Relaxed surfaces of Cu2GaCa (P63/mmc)

Miller indices refer to the conventional cell with roughly a = 4.2 Å, c = 9.8 Å. A slab's termination, or an adsorbate's site, needn't be the most stable one. Unless it was free, the lattice is the bulk crystal's, which may come from another functional.

A (0001) slab (4 Ca, 8 Cu and 4 Ga atoms), relaxed in r2SCAN with the first 8 atoms held:
16
Lattice="4.1868 0 0 -2.0934 3.6259 0 0 0 32.7709" pbc="T T F"
Ca 2.093 1.209 12.469
Cu 0 2.417 14.553
Ga 0 0 14.948
Cu 2.093 1.209 15.343
Ca 0 2.417 17.428
Cu 2.093 1.209 19.512
Ga 0 0 19.907
Cu 0 2.417 20.302
Ca 0 2.417 7.701
Cu 2.093 1.209 9.555
Ga 0 0 9.981
Cu 0 2.417 10.489
Ca 2.093 1.209 22.392
Cu 0 2.417 24.642
Ga 0 0 24.813
Cu 2.093 1.209 25.128

A (10-13) slab (20 Ca, 40 Cu and 20 Ga atoms), relaxed in r2SCAN:
80
Lattice="8.3737 0 0 2.0934 14.7203 0 0 0 27.2347" pbc="T T F"
Ga 8.366 3.678 7.968
Cu 4.186 10.502 8.479
Cu 8.372 10.507 8.472
Ca 2.064 5.878 8.6
Ca 6.305 5.884 8.597
Cu 2.097 2.723 8.666
Cu 6.268 2.723 8.661
Ga 2.092 9.44 8.789
Ga 6.279 9.441 8.796
Cu 8.374 1.371 8.898
Cu 4.182 1.458 8.895
Ca 2.095 12.707 8.969
Ca 6.278 12.708 8.995
Cu 4.185 8.154 9.244
Cu 8.373 8.184 9.268
Ga 6.266 0.593 9.842
Ga 2.104 0.592 9.856
Cu 2.092 7.849 10.651
Cu 6.28 7.846 10.654
Cu 4.187 0.029 11.038
Ca 4.185 3.245 10.986
Ca 8.374 3.204 11.046
Cu 2.094 14.714 10.994
Ga 4.186 6.644 11.135
Ga 8.373 6.634 11.144
Cu 4.191 13.29 11.25
Cu 8.37 13.301 11.245
Ca 4.185 10.134 11.399
Ca 8.374 10.138 11.403
Cu 2.092 5.536 11.708
Cu 6.28 5.533 11.706
Ga 2.093 12.728 12.409
Ga 6.281 12.707 12.401
Cu 4.186 5.176 13.098
Cu 8.374 5.187 13.118
Ca 2.082 0.531 13.392
Ca 6.292 0.534 13.394
Cu 4.19 12.078 13.514
Cu 8.372 12.092 13.507
Ga 2.093 4.003 13.617
Ga 6.28 4.003 13.617
Cu 2.091 10.648 13.721
Cu 6.282 10.634 13.728
Ca 2.105 7.474 13.843
Ca 6.269 7.471 13.841
Cu 4.187 2.818 14.117
Cu 8.375 2.829 14.136
Ga 4.187 9.997 14.826
Ga 8.373 10.018 14.834
Cu 2.095 2.469 15.527
Cu 6.28 2.472 15.528
Ca 2.095 12.592 15.836
Ca 6.28 12.588 15.831
Cu 2.089 9.435 15.985
Cu 6.284 9.424 15.99
Ga 4.188 1.371 16.091
Ga 8.375 1.361 16.1
Ca 4.186 4.801 16.188
Ca 8.376 4.761 16.249
Cu 4.186 8.012 16.241
Cu 8.374 7.976 16.197
Cu 2.095 0.156 16.584
Cu 6.28 0.159 16.581
Ga 2.083 7.413 17.379
Ga 6.295 7.412 17.393
Cu 6.281 14.542 17.967
Cu 2.095 14.571 17.991
Ca 8.376 10.018 18.24
Cu 8.379 6.548 18.34
Cu 4.187 6.635 18.337
Ca 4.185 10.019 18.266
Ga 4.188 13.285 18.445
Ga 8.375 13.284 18.438
Ca 2.123 2.127 18.634
Ca 6.255 2.121 18.637
Cu 2.09 5.282 18.569
Cu 6.292 5.282 18.574
Cu 2.094 12.224 18.756
Cu 6.282 12.218 18.762
Ga 4.194 4.328 19.267
